Relaxed surfaces of Nb3Se8Br4 (P2/m)

Miller indices refer to the conventional cell with roughly a = 6.7 Å, b = 18.2 Å, c = 7.1 Å, beta = 111.9°. A slab's termination, or an adsorbate's site, needn't be the most stable one. Unless it was free, the lattice is the bulk crystal's, which may come from another functional.

A (111) slab (32 Br, 24 Nb and 64 Se atoms), relaxed in r2SCAN+rVV10:
120
Lattice="11.4287 0 0 5.3895 18.6266 0 0 0 31.0194" pbc="T T F"
Se 6.326 15.982 7.398
Se 15.445 15.859 7.509
Br 7.005 12.686 7.79
Se 13.098 9.728 8.016
Se 10.742 0.467 8.064
Br 3.984 6.264 8.205
Se 3.962 9.666 8.152
Br 14.284 13.032 8.592
Se 1.132 3.56 8.767
Se 10.251 3.678 8.836
Nb 5.253 14.101 8.939
Br 11.595 6.972 9.26
Nb 2.618 7.896 9.58
Nb 5.315 16.973 9.58
Se 9.277 0.135 9.822
Se 2.029 0.009 10.091
Nb 14.188 10.754 10.197
Nb 11.415 1.786 10.303
Br 11.594 11.66 10.318
Br 5.254 11.802 10.533
Nb 11.457 4.669 10.906
Se 6.684 15.065 10.878
Br 8.873 5.601 11.021
Se 12.499 15.084 11.093
Br 2.563 5.637 11.209
Se 10.186 14.968 11.165
Se 15.803 15.164 11.199
Se 4.033 8.866 11.552
Se 10.847 18.238 11.719
Se 7.536 8.917 11.822
Se 9.821 8.914 11.809
Se 13.176 8.964 11.809
Se 5.958 18.265 11.842
Se 7.101 2.731 12.429
Se 1.26 2.897 12.375
Br 8.851 12.28 12.392
Se 10.378 2.804 12.453
Br 14.007 12.291 12.495
Se 4.79 2.806 12.559
Nb 11.428 13.209 12.637
Br 6.153 6.133 13.062
Br 11.294 6.179 13.209
Nb 11.437 16.105 13.24
Nb 8.716 7.109 13.335
Se 9.357 17.866 13.448
Se 13.525 17.793 13.768
Nb 8.715 9.981 13.924
Nb 6.05 0.932 13.984
Br 6.15 10.957 14.085
Br 11.3 10.912 14.164
Nb 6.043 3.827 14.604
Se 12.666 14.229 14.691
Br 3.469 4.771 14.803
Br 8.607 4.797 14.835
Se 10.356 14.327 14.795
Se 7.076 14.345 14.872
Se 4.767 14.212 14.972
Se 9.899 8.174 15.434
Se 7.616 8.169 15.457
Se 12.043 17.426 15.507
Se 5.425 17.476 15.512
Se 4.462 8.107 15.563
Se 13.608 8.102 15.585
Se 7.312 2.064 16.047
Se 5.002 1.931 16.147
Se 1.723 1.949 16.224
Br 3.472 11.479 16.184
Br 8.609 11.505 16.216
Se 10.841 2.047 16.329
Nb 6.035 12.449 16.416
Br 5.928 5.319 16.935
Br 12.207 5.363 16.855
Nb 6.028 15.344 17.035
Nb 3.363 6.295 17.096
Se 15.372 17.11 17.251
Se 8.111 17.037 17.572
Nb 3.363 9.167 17.685
Nb 0.642 0.17 17.779
Br 12.213 10.097 17.81
Br 5.926 10.143 17.957
Nb 12.079 3.067 18.382
Br 9.5 3.985 18.525
Se 7.289 13.47 18.46
Br 3.228 3.996 18.627
Se 10.819 13.379 18.644
Se 4.978 13.545 18.59
Se 13.129 13.472 18.567
Se 10.331 7.312 19.211
Se 2.257 7.361 19.21
Se 4.542 7.359 19.197
Se 11.51 16.637 19.177
Se 6.621 16.665 19.3
Se 8.046 7.41 19.468
Se 7.704 1.112 19.821
Br 9.516 10.639 19.811
Se 11.009 1.192 19.927
Se 1.892 1.308 19.855
Br 3.206 10.675 19.998
Se 5.394 1.21 20.142
Nb 12.05 11.607 20.114
Br 6.824 4.474 20.487
Br 11.913 4.616 20.701
Nb 12.092 14.49 20.717
Nb 9.319 5.521 20.822
Se 10.049 16.267 20.929
Se 14.231 16.141 21.197
Nb 9.46 8.38 21.44
Nb 12.153 17.93 21.44
Br 11.912 9.304 21.759
Nb 6.825 2.174 22.08
Se 13.256 12.598 22.183
Se 10.947 12.716 22.252
Br 9.223 3.243 22.428
Br 8.094 10.012 22.815
Se 8.117 6.61 22.867
Se 10.409 6.547 23.004
Se 12.765 15.809 22.955
Br 5.073 3.59 23.229
Se 8.062 0.417 23.51
Se 5.753 0.294 23.622

A (210) slab (40 Br, 30 Nb and 80 Se atoms), relaxed in r2SCAN+rVV10 with the first 74 atoms held:
150
Lattice="7.1461 0 0 2.5124 36.9695 0 0 0 33.1347" pbc="T T F"
Se 5.129 21.372 12.782
Br 6.2 29.671 13.283
Se 2.017 14.587 13.355
Nb 7.146 19.717 13.36
Se 7.025 33.172 13.416
Br 4.954 12.146 13.464
Se 3.9 8.636 13.677
Br 0.946 11.123 13.665
Se 8.48 27.118 13.693
Nb 7.146 22.635 13.849
Br 2.192 30.574 13.807
Se 5.301 17.818 14.035
Nb 5.89 7.036 14.332
Se 1.552 17.762 14.367
Se 2.017 21.094 14.446
Se 4.513 2.495 14.47
Se 7.267 14.475 14.68
Se 5.129 32.846 14.705
Nb 5.89 9.934 14.818
Se 5.594 36.177 14.783
Se 8.991 36.122 15.115
Br 4.954 23.366 15.344
Nb 7.146 31.305 15.302
Br 3.687 5.848 15.486
Se 0.733 8.335 15.474
Se 5.812 26.822 15.457
Br 6.826 4.824 15.687
Se 7.267 20.768 15.735
Se 2.617 2.383 15.795
Nb 7.146 34.222 15.791
Br 8.093 24.268 15.867
Br 3.687 10.682 16.296
Nb 4.634 0.728 16.373
Se 4.513 14.182 16.429
Se 9.163 32.567 16.368
Br 4.954 30.126 16.477
Se 5.968 8.128 16.706
Se 3.9 26.616 16.69
Br 8.093 29.103 16.677
Br 6.826 11.584 16.819
Nb 4.634 3.645 16.862
Se 5.301 35.798 17.048
Nb 5.89 25.016 17.345
Se 8.698 35.742 17.38
Se 6.651 2.104 17.459
Se 4.513 20.475 17.483
Se 2.617 13.856 17.718
Se 7.267 32.455 17.693
Se 3.082 17.188 17.796
Nb 5.89 27.914 17.831
Se 6.479 17.132 18.128
Nb 4.634 12.315 18.314
Br 2.442 4.376 18.357
Se 3.3 7.832 18.47
Br 3.687 23.827 18.499
Se 7.879 26.314 18.487
Se 4.754 1.778 18.748
Br 6.826 22.804 18.7
Nb 4.634 15.233 18.803
Se 2.617 20.363 18.808
Br 5.58 5.279 18.88
Br 3.687 28.662 19.309
Se 6.651 13.578 19.381
Nb 4.634 18.708 19.386
Se 4.513 32.162 19.442
Br 2.442 11.136 19.49
Se 1.388 7.626 19.703
Br 5.58 10.113 19.69
Se 5.968 26.108 19.719
Br 6.826 29.564 19.832
Nb 4.634 21.625 19.875
Se 2.788 16.808 20.061
Se 6.185 16.753 20.393
Se 6.651 20.084 20.471
Br 3.185 30.971 7.435
Se 9.317 34.216 7.463
Se 6.817 3.463 8.497
Se 7.443 33.878 8.786
Se 5.384 0.193 8.95
Se 1.646 0.169 9.066
Br 8.793 24.451 9.436
Se 8.369 27.819 9.423
Nb 2.285 32.339 9.353
Br 0.608 6.57 9.532
Nb 9.517 35.241 9.844
Se 4.939 3.357 9.852
Se 4.429 33.549 10.185
Nb 7.009 1.72 10.417
Se 6.987 15.184 10.421
Br 7.355 31.072 10.373
Br 1.208 12.127 10.511
Se 6.372 27.672 10.553
Br 3.396 30.151 10.711
Nb 6.923 4.624 10.897
Se 7.732 36.785 11.228
Se 1.923 3.207 11.279
Nb 8.207 26.015 11.337
Se 4.014 36.762 11.34
Se 7.033 21.505 11.461
Se 5.086 14.876 11.709
Se 2.673 33.467 11.722
Se 5.602 18.202 11.778
Nb 8.362 28.91 11.794
Se 1.841 18.137 12.109
Br 4.851 5.47 12.29
Nb 7.087 13.349 12.334
Se 3.175 27.215 12.304
Se 5.825 8.848 12.436
Br 6.093 24.808 12.356
Br 2.159 23.855 12.723
Se 7.321 2.786 12.769
Nb 7.133 16.249 12.79
Br 0.907 6.241 12.886
Nb 3.4 6.028 20.352
Se 1.986 1.468 20.463
Se 4.748 13.446 20.701
Se 2.621 31.836 20.74
Nb 3.424 8.905 20.811
Se 3.12 35.189 20.819
Se 6.527 35.049 21.07
Nb 4.641 30.289 21.322
Br 2.483 22.413 21.381
Br 1.236 4.791 21.456
Se 5.376 7.329 21.541
Se 3.158 25.802 21.511
Br 4.434 3.869 21.794
Se 4.749 19.783 21.765
Nb 4.659 33.197 21.813
Br 5.717 23.227 21.933
Se 0.209 1.422 21.979
Se 6.649 31.532 22.408
Nb 4.738 36.672 22.364
Br 2.487 29.052 22.487
Br 2.135 10.162 22.615
Se 3.424 7.109 22.729
Br 5.718 28.101 22.746
Nb 2.358 2.612 22.826
Se 8.672 25.531 23.137
Se 2.87 34.809 23.083
Se 6.261 34.704 23.341
Se 4.317 1.035 23.414
Nb 3.663 24.006 23.361
Se 4.743 31.411 23.718
Nb 3.664 26.899 23.843
Se 5.582 25.287 24.595
Se 2.427 0.759 24.731
Br 1.502 4.021 24.734
Br 3.105 21.926 24.688
Se 3.602 25.096 25.745
Br 3.108 28.438 25.774

A (21-1) slab (40 Br, 30 Nb and 80 Se atoms), relaxed in r2SCAN+rVV10 with the first 87 atoms held:
150
Lattice="13.2701 0 0 6.3436 18.5251 0 0 0 35.1352" pbc="T T F"
Se 8.032 2.223 12.982
Nb 6.926 12.711 12.976
Se 9.105 14.142 13.051
Se 18.018 14.078 13.405
Se 18.213 17.437 13.367
Nb 6.926 15.623 13.501
Se 6.154 8.136 13.581
Br 8.559 10.604 13.705
Br 5.604 4.621 13.762
Br 12.22 5.584 13.923
Br 15.175 11.567 13.866
Se 14.625 8.052 14.047
Nb 0.583 0.565 14.127
Se 2.762 2.109 14.223
Se 8.91 17.276 14.261
Se 11.674 2.045 14.577
Se 12.747 13.965 14.646
Nb 13.853 3.476 14.652
Br 12.22 10.407 14.794
Br 5.604 11.366 14.979
Se 8.032 13.885 15.087
Nb 7.218 6.356 15.172
Se 9.403 7.821 15.327
Se 15.04 17.077 15.36
Se 5.032 7.783 15.538
Se 19.01 17.051 15.506
Nb 7.218 9.248 15.694
Se 6.404 1.718 15.779
Br 8.832 4.237 15.886
Br 2.215 5.196 16.072
Se 1.688 1.639 16.22
Nb 13.853 12.127 16.213
Se 16.032 13.558 16.289
Se 11.674 13.494 16.643
Se 11.869 16.853 16.605
Nb 13.853 15.038 16.739
Se 13.081 7.552 16.818
Br 15.485 10.02 16.943
Br 12.53 4.036 17
Br 8.832 10.983 17.104
Br 5.877 4.999 17.161
Se 8.282 7.467 17.285
Nb 13.853 18.506 17.365
Se 9.688 1.525 17.461
Se 15.837 16.691 17.499
Se 5.331 1.461 17.815
Nb 7.509 2.892 17.89
Se 6.404 13.38 17.883
Br 5.877 9.823 18.032
Br 12.53 10.782 18.217
Se 14.958 13.301 18.325
Nb 14.144 5.771 18.41
Se 3.06 7.236 18.565
Se 8.696 16.493 18.598
Se 12.666 16.467 18.744
Se 11.959 7.198 18.776
Nb 14.144 8.663 18.932
Se 13.33 1.134 19.017
Br 2.488 3.653 19.124
Br 9.142 4.612 19.31
Se 8.615 1.054 19.458
Nb 7.509 11.543 19.451
Se 9.688 12.974 19.527
Se 18.796 16.268 19.842
Se 5.331 12.91 19.881
Nb 7.509 14.454 19.977
Se 6.737 6.967 20.056
Br 6.187 3.452 20.238
Br 9.142 9.435 20.181
Br 15.758 10.398 20.342
Br 12.803 4.415 20.399
Se 15.208 6.883 20.523
Nb 7.509 17.921 20.603
Se 3.344 0.941 20.698
Se 9.493 16.107 20.737
Se 12.257 0.877 21.053
Nb 1.166 2.308 21.128
Se 13.33 12.796 21.121
Br 12.803 9.239 21.269
Br 6.187 10.197 21.455
Nb 7.801 5.187 21.648
Se 8.615 12.716 21.563
Se 9.986 6.652 21.803
Se 15.623 15.909 21.836
Se 5.615 6.614 22.014
Se 6.322 15.882 21.982
Nb 7.801 8.079 22.17
Br 13.047 11.897 7.805
Se 12.073 15.123 8.284
Se 14.391 18.247 8.889
Se 5.796 2.886 9.339
Se 15.342 14.67 9.683
Nb 13.145 13.298 9.898
Br 12.968 5.307 10.118
Br 6.511 6.147 10.164
Se 11.275 18.01 10.237
Se 12.604 8.71 10.289
Se 11.02 14.694 10.305
Nb 13.25 16.217 10.327
Br 14.933 11.227 10.557
Br 7.359 11.614 10.746
Nb 6.903 1.147 10.919
Se 9.017 2.797 10.937
Se 15.272 17.877 10.991
Se 4.673 2.617 11.349
Se 5.815 14.547 11.403
Nb 6.81 4.038 11.516
Br 11.855 11.886 11.711
Se 14.485 14.498 11.845
Nb 13.452 6.915 12.021
Se 15.669 8.305 12.001
Se 8.112 17.663 12.13
Se 11.329 8.392 12.177
Se 12.117 17.651 12.363
Se 12.75 2.329 12.541
Nb 13.551 9.817 12.453
Br 1.93 4.848 12.678
Br 8.574 5.753 12.867
Se 6.895 0.547 22.29
Br 9.51 3.105 22.359
Br 2.913 4.031 22.485
Se 2.273 0.494 22.704
Nb 14.426 10.961 22.686
Se 16.591 12.399 22.798
Se 12.241 12.314 23.107
Se 12.426 15.718 23.1
Nb 14.412 13.868 23.226
Se 13.522 6.351 23.403
Br 16.18 8.887 23.402
Br 13.17 2.907 23.493
Br 6.476 3.805 23.587
Se 8.87 6.287 23.777
Nb 14.44 17.349 23.832
Se 10.349 0.31 23.898
Se 16.384 15.511 23.98
Nb 8.241 1.743 24.231
Se 6.018 0.398 24.447
Br 7.271 9.151 24.409
Nb 1.722 4.633 24.738
Br 13.114 9.558 24.658
Se 15.497 12.101 24.817
Se 3.871 6.102 25.003
Se 13.233 15.313 25.225
Nb 14.957 7.511 25.271
Se 12.864 5.939 25.589
Se 15.577 18.447 25.894
Br 2.208 2.492 26.008
Br 8.555 3.254 26.233
Se 2.665 5.728 26.921
Br 15.245 9.022 27.278

A (11-2) slab (32 Br, 24 Nb and 64 Se atoms), relaxed in r2SCAN+rVV10:
120
Lattice="12.4023 0 0 -5.59 18.5674 0 0 0 32.0023" pbc="T T F"
Se 6.455 14.248 8.449
Se 4.826 17.606 8.94
Se 9.3 8.171 8.973
Br 7.377 10.888 9.017
Br 3.943 10.922 9.253
Se 7.055 17.475 9.516
Se -0.111 2.288 9.58
Br 10.203 4.775 9.551
Br 6.768 4.705 9.872
Nb 5.547 12.605 10.25
Se 3.385 14.149 10.226
Se 7.721 14.116 10.406
Se 6.196 8.011 10.516
Nb 5.545 15.542 10.601
Nb 8.347 6.492 10.735
Br -2.209 11.454 10.828
Se -1.893 7.966 10.923
Nb 8.328 9.398 11.104
Nb 11.149 0.454 11.154
Se 8.999 1.938 11.179
Br 0.661 5.382 11.404
Se 0.926 1.802 11.589
Nb 11.182 3.355 11.682
Se -0.052 13.649 11.804
Br 6.493 11.158 12.234
Se -1.865 16.944 12.225
Se 4.044 17.071 12.212
Se 4.421 13.746 12.264
Br 0.652 10.154 12.353
Se 2.836 7.675 12.479
Se 7.033 7.662 12.627
Br 9.293 5.126 12.78
Se 6.277 16.975 12.821
Br 3.463 4.079 12.937
Se 0.345 16.814 12.904
Se 5.571 1.62 13.022
Se 10.006 1.643 13.242
Nb -1.224 11.928 13.354
Se -3.386 13.466 13.385
Br 9.354 9.851 13.607
Nb 1.6 5.865 13.944
Se -0.545 7.351 13.919
Se 0.923 13.392 13.887
Nb -1.232 14.843 13.874
Br -0.228 3.825 14.197
Br 3.397 10.795 14.35
Se 2.226 1.208 14.522
Se 3.728 7.253 14.54
Nb 1.579 8.739 14.534
Nb -1.216 18.313 14.511
Br 6.246 4.681 14.908
Se 6.535 1.087 15.056
Nb 4.386 2.647 15.1
Se -2.4 13 15.426
Se 5.553 12.998 15.395
Br -0.269 10.53 15.522
Se -2.798 16.346 15.459
Br 6.206 9.468 15.897
Se 3.736 16.242 15.859
Se 0.325 6.935 15.989
Se 8.411 6.96 16.014
Br 2.529 4.427 16.106
Se -0.59 16.22 16.143
Br 9.004 3.365 16.48
Se 5.943 16.116 16.544
Se 3.183 0.897 16.607
Se 11.136 0.895 16.576
Nb 4.349 11.248 16.902
Se 2.201 12.809 16.946
Br 2.489 9.214 17.095
Nb 7.156 5.156 17.469
Se 5.008 6.642 17.462
Se 6.51 12.687 17.48
Nb 4.362 14.149 17.491
Br 5.338 3.1 17.652
Br 8.964 10.07 17.806
Se 7.812 0.503 18.116
Se 9.28 6.544 18.084
Nb 7.136 8.03 18.059
Nb 4.377 17.619 18.129
Br -0.619 4.044 18.395
Se 12.121 0.429 18.618
Nb 9.959 1.967 18.648
Se -1.271 12.252 18.76
Se 3.164 12.275 18.98
Br 5.272 9.816 19.065
Se 2.8 15.648 19.099
Br -0.557 8.769 19.222
Se -3.131 15.487 19.181
Se 1.703 6.233 19.376
Se 5.9 6.22 19.523
Br 8.083 3.741 19.649
Se 4.314 0.149 19.739
Br 2.242 2.737 19.768
Se -0.898 15.391 19.79
Se 5.011 15.518 19.778
Se 8.787 0.246 20.198
Nb -2.447 10.54 20.321
Se 7.81 12.093 20.414
Br 8.075 8.513 20.598
Se -0.264 11.957 20.823
Nb -2.413 13.441 20.849
Nb 0.407 4.497 20.898
Se -1.774 5.929 21.08
Br 10.944 2.442 21.174
Nb 0.388 7.403 21.267
Nb -2.399 16.92 21.402
Se 2.54 5.884 21.487
Se -4.575 18.347 21.596
Nb 3.188 1.29 21.752
Se -0.24 18.313 21.777
Br 1.967 9.19 22.131
Se 8.846 11.607 22.422
Br -1.468 9.12 22.452
Se -3.91 14.987 22.486
Br 4.792 2.973 22.749
Br 1.358 3.007 22.985
Se -0.565 5.724 23.029
Se -1.68 14.857 23.062
Se -3.309 18.214 23.553
